Relaxed structures: I4/mmm TiAl3(001) on C2/m CuAl(001)

5 cells of TiAl3(001) on 3 of CuAl(001), with [2-10] along [1-30]; the film is strained by +1.0% and −1.1% in the plane and +0.1% along its normal. The learned potential PET-MAD placed the film on the substrate, for up to three pairs of terminations. DFT then relaxed up to 6 Å on each side of the interface, with the rest of the substrate held and the rest of the film rigid, and the same atoms of each slab alone.

The interface (90 Al, 45 Cu and 15 Ti atoms), relaxed in r2SCAN+rVV10:
150
Lattice="6.0933 5.966 0 -6.0933 5.966 0 0 0 40.96" pbc="T T F"
Al -0.003 0.045 6.708
Al -2.037 2.29 6.717
Al 2.025 2.29 6.717
Al -2.034 6.011 6.708
Al 2.028 6.011 6.708
Al -0.006 8.256 6.717
Al -4.069 4.137 7.072
Al -0.007 4.137 7.072
Al 4.056 4.137 7.072
Cu -0.003 1.963 8.308
Cu -4.064 6.32 8.272
Cu -0.002 6.32 8.272
Cu 4.061 6.32 8.272
Cu -2.034 7.929 8.308
Cu 2.028 7.929 8.308
Al -2.033 2.708 9.618
Al 2.029 2.708 9.618
Cu -4.066 4.15 9.649
Cu -0.004 4.15 9.649
Cu 4.058 4.15 9.649
Al -2.033 5.584 9.583
Al 2.029 5.584 9.583
Al -0.002 8.674 9.618
Al -0.002 11.55 9.583
Cu -0.002 1.979 10.932
Cu -4.064 6.332 10.908
Cu -0.002 6.332 10.908
Cu 4.06 6.332 10.908
Cu -2.033 7.945 10.932
Cu 2.029 7.945 10.932
Al -4.062 4.069 12.179
Al 0 4.069 12.179
Al 4.062 4.069 12.179
Al 0 0.113 12.394
Al -2.031 6.079 12.394
Al 2.031 6.079 12.394
Al -2.031 2.123 12.61
Al 2.031 2.123 12.61
Al 0 8.088 12.61
Cu -2.031 4.204 13.854
Cu 2.031 4.204 13.854
Cu -4.062 5.842 13.921
Cu 0 5.842 13.921
Cu 4.062 5.842 13.921
Cu 0 10.17 13.854
Al 0 0.62 15.225
Cu -2.031 2.064 15.199
Cu 2.031 2.064 15.199
Al 0 3.508 15.174
Al -2.031 6.586 15.225
Al 2.031 6.586 15.225
Cu 0 8.03 15.199
Al -2.031 9.474 15.174
Al 2.031 9.474 15.174
Cu -2.031 4.252 16.477
Cu 2.031 4.252 16.477
Cu -4.062 5.889 16.545
Cu 0 5.889 16.545
Cu 4.062 5.889 16.545
Cu 0 10.218 16.477
Al -2.025 2.003 17.825
Al 2.026 1.997 17.793
Al 0.036 7.96 17.787
Al -4.045 4.019 18.035
Al -0.019 4.04 18.046
Al 4.064 4.012 17.979
Al -0.008 0.061 18.208
Al -2.03 6.014 18.262
Al 2.054 6.012 18.272
Cu -2.002 8.101 19.415
Cu -0.04 2.142 19.487
Cu -2.024 3.837 19.541
Cu 2.001 3.804 19.486
Cu 2.13 8.077 19.497
Cu 0.023 9.739 19.49
Al 4.056 4.556 20.711
Cu -6.079 5.966 20.73
Al -3.981 7.384 20.733
Al 0.017 7.386 20.724
Al -4.078 4.571 20.896
Al -0.012 4.472 21.037
Cu -1.996 5.976 21.044
Cu 2.024 5.951 21.016
Al 4.101 7.313 21.28
Cu -1.938 8.265 21.916
Cu 1.88 8.261 21.939
Cu 0.213 2.157 21.967
Cu -2.139 3.68 22.011
Cu 2.14 3.663 21.955
Cu -0.08 9.86 22.053
Ti 0.265 6.359 23.548
Al 0.195 0.235 23.573
Ti 3.855 5.017 23.62
Ti -3.522 7.521 23.785
Al -2.146 5.211 23.88
Ti 1.606 9.896 23.898
Ti -1.017 2.695 23.991
Al 2.719 7.431 24.011
Al 1.372 3.929 24.13
Al -0.939 8.695 24.066
Al 0.83 2.08 25.994
Al -2.788 3.322 26.009
Al 3.301 3.325 25.977
Al -0.391 4.54 26.006
Al -4.02 5.721 25.957
Al 2.074 5.714 25.988
Al 4.531 6.85 25.975
Al -1.602 6.898 25.983
Al 0.852 8.081 25.983
Al -0.325 10.5 25.974
Ti 0.248 0.329 28.1
Al -0.975 2.715 28.096
Ti 1.47 3.925 28.092
Ti -2.186 5.115 28.107
Al 3.912 5.105 28.095
Al 0.242 6.305 28.108
Al -3.415 7.495 28.093
Ti 2.674 7.482 28.097
Ti -0.972 8.685 28.094
Al 1.471 9.883 28.094
Al 0.857 2.125 30.218
Al -2.799 3.318 30.218
Al 3.292 3.318 30.226
Al -0.363 4.511 30.226
Al -4.019 5.704 30.226
Al 2.076 5.705 30.218
Al -1.58 6.898 30.218
Al 4.511 6.897 30.226
Al 0.855 8.091 30.226
Al -0.361 10.478 30.218
Al 0.245 0.333 32.31
Al 1.463 3.913 32.31
Al -2.192 5.106 32.31
Al 2.682 7.493 32.31
Al -0.974 8.686 32.31
Ti -0.972 2.72 32.368
Ti 3.902 5.106 32.368
Ti 0.246 6.299 32.368
Ti -3.409 7.492 32.368
Ti 1.465 9.879 32.368
Al 0.852 2.125 34.41
Al -2.804 3.318 34.41
Al 3.292 3.317 34.41
Al -0.364 4.51 34.41
Al -4.02 5.703 34.41
Al 2.071 5.705 34.41
Al -1.585 6.898 34.41
Al 4.51 6.896 34.41
Al 0.855 8.09 34.41
Al -0.366 10.478 34.41

The strained slab of I4/mmm TiAl3(001) alone (45 Al and 15 Ti atoms), relaxed in r2SCAN+rVV10:
60
Lattice="6.0933 5.966 0 -6.0933 5.966 0 0 0 24" pbc="T T F"
Al 0.287 0.358 6.659
Al 1.506 3.938 6.659
Al -2.15 5.131 6.659
Al 2.724 7.517 6.659
Al -0.932 8.711 6.659
Ti -0.932 2.745 6.765
Ti 3.943 5.131 6.765
Ti 0.287 6.324 6.765
Ti -3.369 7.517 6.765
Ti 1.506 9.904 6.765
Al 0.897 2.148 8.854
Al -2.759 3.342 8.854
Al 3.334 3.341 8.855
Al -0.322 4.535 8.855
Al -3.978 5.728 8.855
Al 2.115 5.728 8.854
Al -1.541 6.921 8.854
Al 4.553 6.921 8.855
Al 0.896 8.114 8.855
Al -0.322 10.501 8.854
Ti 0.288 0.359 11.021
Al -0.931 2.745 10.972
Ti 1.506 3.939 11.021
Ti -2.15 5.132 11.021
Al 3.944 5.132 10.972
Al 0.288 6.325 10.972
Al -3.368 7.518 10.972
Ti 2.725 7.518 11.021
Ti -0.931 8.711 11.021
Al 1.506 9.905 10.972
Al 0.899 2.15 13.125
Al -2.757 3.343 13.125
Al 3.334 3.342 13.133
Al -0.322 4.536 13.133
Al -3.978 5.729 13.133
Al 2.117 5.729 13.125
Al -1.539 6.923 13.125
Al 4.553 6.922 13.133
Al 0.897 8.115 13.133
Al -0.32 10.502 13.125
Al 0.286 0.358 15.218
Al 1.505 3.938 15.218
Al -2.151 5.131 15.218
Al 2.723 7.517 15.218
Al -0.933 8.71 15.218
Ti -0.931 2.744 15.275
Ti 3.944 5.13 15.275
Ti 0.288 6.324 15.275
Ti -3.368 7.517 15.275
Ti 1.507 9.903 15.275
Al 0.894 2.15 17.318
Al -2.762 3.343 17.318
Al 3.333 3.341 17.317
Al -0.323 4.535 17.317
Al -3.979 5.728 17.317
Al 2.112 5.729 17.318
Al -1.544 6.923 17.318
Al 4.552 6.921 17.317
Al 0.896 8.114 17.317
Al -0.325 10.502 17.318

The interface (90 Al, 45 Cu and 15 Ti atoms), relaxed in r2SCAN+rVV10:
150
Lattice="6.0933 5.966 0 -6.0933 5.966 0 0 0 40.96" pbc="T T F"
Cu -0.007 0.29 6.663
Cu -2.038 6.256 6.663
Cu 2.024 6.256 6.663
Al -4.069 7.652 6.657
Al -0.007 7.652 6.657
Al 4.055 7.652 6.657
Al -4.068 4.882 6.803
Al -0.006 4.882 6.803
Al 4.056 4.882 6.803
Cu -0.005 2.494 7.808
Cu -2.036 8.46 7.808
Cu 2.026 8.46 7.808
Cu -2.036 4.038 7.854
Cu 2.026 4.038 7.854
Cu -0.005 10.004 7.854
Al 0 0.186 9.15
Al -2.031 6.152 9.15
Al 2.031 6.152 9.15
Al -2.032 2.207 9.395
Al 2.03 2.207 9.395
Al -0.001 8.173 9.395
Al -4.066 4.18 9.641
Al -0.004 4.18 9.641
Al 4.058 4.18 9.641
Cu -0.001 1.933 10.889
Cu -4.064 6.29 10.856
Cu -0.002 6.29 10.856
Cu 4.061 6.29 10.856
Cu -2.033 7.899 10.889
Cu 2.03 7.899 10.889
Al -2.031 5.571 12.145
Al 2.031 5.571 12.145
Al 0 11.537 12.145
Al -2.031 2.684 12.196
Al 2.031 2.684 12.196
Cu -4.062 4.128 12.171
Cu 0 4.128 12.171
Cu 4.062 4.128 12.171
Al 0 8.65 12.196
Cu -4.062 6.315 13.448
Cu 0 6.315 13.448
Cu 4.062 6.315 13.448
Cu 0 1.987 13.516
Cu -2.031 7.953 13.516
Cu 2.031 7.953 13.516
Al -4.062 4.069 14.76
Al 0 4.069 14.76
Al 4.062 4.069 14.76
Al 0 0.113 14.976
Al -2.031 6.079 14.976
Al 2.031 6.079 14.976
Al -2.031 2.123 15.191
Al 2.031 2.123 15.191
Al 0 8.088 15.191
Cu -2.031 4.204 16.435
Cu 2.031 4.204 16.435
Cu 0 10.17 16.435
Cu -4.062 5.842 16.503
Cu 0 5.842 16.503
Cu 4.062 5.842 16.503
Al 0.001 0.631 17.768
Cu -2.039 2.082 17.795
Cu 2.03 2.065 17.767
Al -0.012 3.535 17.812
Al -2.026 6.561 17.842
Al 2.026 6.574 17.812
Cu 0.006 8.025 17.784
Al -2.032 9.486 17.766
Al 2.038 9.488 17.81
Cu 4.071 5.901 19.046
Cu 2.028 4.252 19.091
Cu -4.072 5.834 19.053
Cu 0.003 5.855 19.092
Cu 0.004 10.202 19.059
Cu -2.039 4.224 19.186
Al -3.987 7.891 20.326
Al 0.046 7.947 20.39
Al 4.085 7.903 20.463
Al 4.055 4.122 20.594
Al -0.045 0.084 20.713
Al -0.006 4.097 20.754
Al -4.131 4.209 20.811
Al -1.969 6.028 20.918
Al 2.039 5.978 20.918
Cu 2.079 3.747 21.914
Cu -2.011 8.14 21.904
Cu 2.043 8.087 21.924
Cu 0.253 2.037 21.993
Cu -2.07 3.809 21.975
Cu -0.137 9.831 22.009
Ti 0.092 5.87 23.48
Al -6.009 5.927 23.572
Ti 3.763 4.624 23.699
Ti -3.572 7.175 23.723
Ti -1.28 2.292 23.893
Ti 1.465 9.558 23.894
Al 2.49 7.01 24.022
Al -1.002 8.308 24.035
Al 1.2 3.473 24.075
Al -2.31 4.815 24.109
Al 4.373 6.458 25.945
Al -2.949 8.891 25.948
Al 0.664 1.698 25.971
Al -2.956 2.915 26
Al -0.518 4.123 26.003
Al 1.916 5.295 25.973
Al -4.195 5.357 25.958
Al -1.732 6.538 25.996
Al 0.708 7.693 25.989
Al -0.483 10.109 25.957
Al -1.131 2.319 28.09
Ti 1.307 3.53 28.078
Ti -2.34 4.722 28.085
Al 3.756 4.708 28.077
Ti -6 5.906 28.075
Al 0.093 5.909 28.104
Al -3.57 7.11 28.082
Ti 2.523 7.092 28.083
Ti -1.12 8.289 28.081
Al 1.315 9.493 28.086
Al 0.702 1.733 30.203
Al -2.954 2.926 30.203
Al -0.518 4.119 30.211
Al -4.174 5.312 30.211
Al 1.921 5.312 30.203
Al -1.735 6.505 30.203
Al 4.356 6.505 30.211
Al 0.7 7.698 30.211
Al -2.956 8.891 30.211
Al -0.516 10.085 30.203
Al 1.308 3.52 32.295
Al -2.348 4.714 32.295
Al -6.003 5.907 32.295
Al 2.527 7.1 32.295
Al -1.129 8.293 32.295
Ti -1.127 2.327 32.352
Ti 3.747 4.713 32.352
Ti 0.091 5.907 32.352
Ti -3.564 7.1 32.352
Ti 1.31 9.486 32.352
Al 0.697 1.733 34.395
Al -2.959 2.926 34.395
Al -0.519 4.117 34.395
Al -4.175 5.311 34.395
Al 1.916 5.312 34.395
Al -1.74 6.505 34.395
Al 4.356 6.504 34.395
Al 0.7 7.697 34.395
Al -2.956 8.89 34.395
Al -0.521 10.085 34.395

The interface (90 Al, 45 Cu and 15 Ti atoms), relaxed in r2SCAN+rVV10:
150
Lattice="6.0933 5.966 0 -6.0933 5.966 0 0 0 40.96" pbc="T T F"
Cu -0.007 0.29 6.672
Cu -2.038 6.256 6.672
Cu 2.024 6.256 6.672
Al -4.069 7.652 6.666
Al -0.007 7.652 6.666
Al 4.055 7.652 6.666
Al -4.068 4.882 6.812
Al -0.006 4.882 6.812
Al 4.056 4.882 6.812
Cu -0.005 2.494 7.817
Cu -2.036 8.46 7.817
Cu 2.026 8.46 7.817
Cu -2.036 4.038 7.863
Cu 2.026 4.038 7.863
Cu -0.005 10.004 7.863
Al 0 0.186 9.159
Al -2.031 6.152 9.159
Al 2.031 6.152 9.159
Al -2.032 2.207 9.404
Al 2.03 2.207 9.404
Al -0.001 8.173 9.404
Al -4.066 4.18 9.65
Al -0.004 4.18 9.65
Al 4.058 4.18 9.65
Cu -0.001 1.933 10.898
Cu -4.064 6.29 10.865
Cu -0.002 6.29 10.865
Cu 4.061 6.29 10.865
Cu -2.033 7.899 10.898
Cu 2.03 7.899 10.898
Al -2.031 2.684 12.205
Al 2.031 2.684 12.205
Cu -4.062 4.128 12.18
Cu 0 4.128 12.18
Cu 4.062 4.128 12.18
Al -2.031 5.571 12.154
Al 2.031 5.571 12.154
Al 0 8.65 12.205
Al 0 11.537 12.154
Cu 0 1.987 13.525
Cu -4.062 6.315 13.457
Cu 0 6.315 13.457
Cu 4.062 6.315 13.457
Cu -2.031 7.953 13.525
Cu 2.031 7.953 13.525
Al -4.062 4.069 14.769
Al 0 4.069 14.769
Al 4.062 4.069 14.769
Al 0 0.113 14.985
Al -2.031 6.079 14.985
Al 2.031 6.079 14.985
Al -2.031 2.123 15.2
Al 2.031 2.123 15.2
Al 0 8.088 15.2
Cu -2.031 4.204 16.444
Cu 2.031 4.204 16.444
Cu 0 10.17 16.444
Cu -4.062 5.842 16.512
Cu 0 5.842 16.512
Cu 4.062 5.842 16.512
Cu -2.003 2.076 17.711
Al 0.036 0.585 17.827
Cu 2.022 2.077 17.764
Al -2.049 6.557 17.825
Al 2.004 6.59 17.801
Cu -0.039 8.019 17.82
Al -2.05 9.513 17.814
Al 2.032 9.471 17.788
Al -0.009 3.567 17.869
Cu 4.073 5.924 19.037
Cu 2.004 4.349 19.128
Cu -4.021 5.793 19.148
Cu -0.009 10.158 19.142
Cu -2.058 4.216 19.188
Cu -0.091 5.836 19.187
Al -1.521 1.984 20.174
Al 2.014 2.098 20.215
Al -0.343 7.915 20.437
Al 4.045 4.257 20.669
Al 2.083 6.296 20.655
Al 1.981 9.729 20.67
Al -5.88 5.967 20.814
Al -0.313 4.289 21.142
Al -2.337 6.003 21.097
Cu 1.959 4.141 21.814
Cu 0.356 2.053 21.969
Cu -2.372 8.29 22.064
Cu -0.108 9.855 22.099
Cu -2.378 2.937 22.181
Cu 1.325 7.816 22.293
Al 0.622 5.651 23.59
Al 4.027 4.465 23.658
Al -5.763 5.862 23.669
Al -1.825 4.657 23.812
Al -3.23 6.854 23.821
Al 3.008 6.964 23.792
Al -0.672 8.063 23.804
Al 1.808 9.556 23.812
Al 1.599 3.218 23.936
Al -0.818 2.255 24.006
Ti -3.791 5.187 25.816
Ti 4.685 6.318 25.797
Ti 1.105 7.531 25.77
Ti -2.573 8.701 25.819
Al -0.135 9.926 25.848
Ti -0.123 3.988 25.901
Al 2.29 5.132 25.851
Al -1.336 6.349 25.902
Al 1.042 1.554 25.979
Al -2.581 2.795 25.96
Al -0.764 2.166 28.003
Al 1.689 3.363 27.99
Al 4.12 4.544 27.965
Al -1.959 4.564 28.002
Al -5.64 5.736 27.989
Al 0.48 5.758 27.98
Al -3.187 6.941 27.982
Al 2.899 6.931 27.975
Al -0.746 8.138 27.969
Al 1.683 9.328 27.975
Ti 1.077 1.572 30.091
Ti -2.579 2.765 30.091
Ti 2.296 5.152 30.091
Ti -1.36 6.345 30.091
Ti -0.141 9.924 30.091
Al -0.143 3.958 30.154
Al -3.799 5.151 30.154
Al 4.731 6.344 30.154
Al 1.075 7.538 30.154
Al -2.581 8.731 30.154
Al -0.753 2.169 32.296
Al 1.683 3.36 32.289
Al -1.973 4.553 32.289
Al 4.122 4.555 32.296
Al -5.629 5.747 32.289
Al 0.466 5.748 32.296
Al -3.19 6.942 32.296
Al 2.902 6.94 32.289
Al -0.754 8.133 32.289
Al 1.685 9.328 32.296
Ti -0.147 3.956 34.34
Ti -3.803 5.149 34.34
Ti 4.727 6.342 34.34
Ti 1.071 7.535 34.34
Ti -2.585 8.729 34.34
Al 1.073 1.569 34.443
Al -2.583 2.762 34.443
Al 2.291 5.148 34.443
Al -1.364 6.341 34.443
Al -0.146 9.921 34.443

The strained slab of I4/mmm TiAl3(001) alone (45 Al and 15 Ti atoms), relaxed in r2SCAN+rVV10:
60
Lattice="6.0933 5.966 0 -6.0933 5.966 0 0 0 24" pbc="T T F"
Al -0.808 2.13 6.702
Al 1.629 3.323 6.702
Al -2.027 4.517 6.702
Al 4.067 4.516 6.702
Al -5.683 5.71 6.702
Al 0.41 5.71 6.702
Al -3.245 6.902 6.702
Al 2.847 6.903 6.702
Al -0.808 8.096 6.702
Al 1.629 9.289 6.702
Ti -0.199 3.92 8.701
Ti -3.855 5.113 8.701
Ti 4.676 6.306 8.701
Ti 1.019 7.5 8.701
Ti -2.636 8.693 8.701
Al 1.02 1.534 8.801
Al -2.636 2.727 8.801
Al 2.238 5.114 8.801
Al -1.418 6.307 8.801
Al -0.199 9.886 8.801
Al -0.809 2.131 10.861
Al 1.629 3.325 10.866
Al -2.027 4.518 10.867
Al 4.066 4.517 10.861
Al -5.683 5.711 10.867
Al 0.41 5.711 10.861
Al -3.246 6.904 10.861
Al 2.847 6.904 10.866
Al -0.808 8.098 10.867
Al 1.628 9.29 10.861
Ti 1.02 1.536 12.966
Ti -2.636 2.729 12.966
Al -0.201 3.922 13.029
Al -3.857 5.115 13.029
Ti 2.239 5.116 12.966
Ti -1.417 6.309 12.966
Al 4.674 6.309 13.029
Al 1.018 7.502 13.029
Al -2.638 8.695 13.029
Ti -0.199 9.888 12.966
Al -0.81 2.133 15.17
Al 1.626 3.324 15.164
Al -2.03 4.518 15.164
Al 4.064 4.519 15.17
Al -5.686 5.711 15.164
Al 0.409 5.713 15.17
Al -3.247 6.906 15.17
Al 2.844 6.904 15.164
Al -0.812 8.097 15.164
Al 1.627 9.292 15.17
Ti -0.205 3.92 17.215
Ti -3.861 5.113 17.215
Ti 4.67 6.306 17.215
Ti 1.014 7.5 17.215
Ti -2.642 8.693 17.215
Al 1.015 1.533 17.317
Al -2.641 2.726 17.317
Al 2.234 5.112 17.317
Al -1.422 6.306 17.317
Al -0.203 9.885 17.317
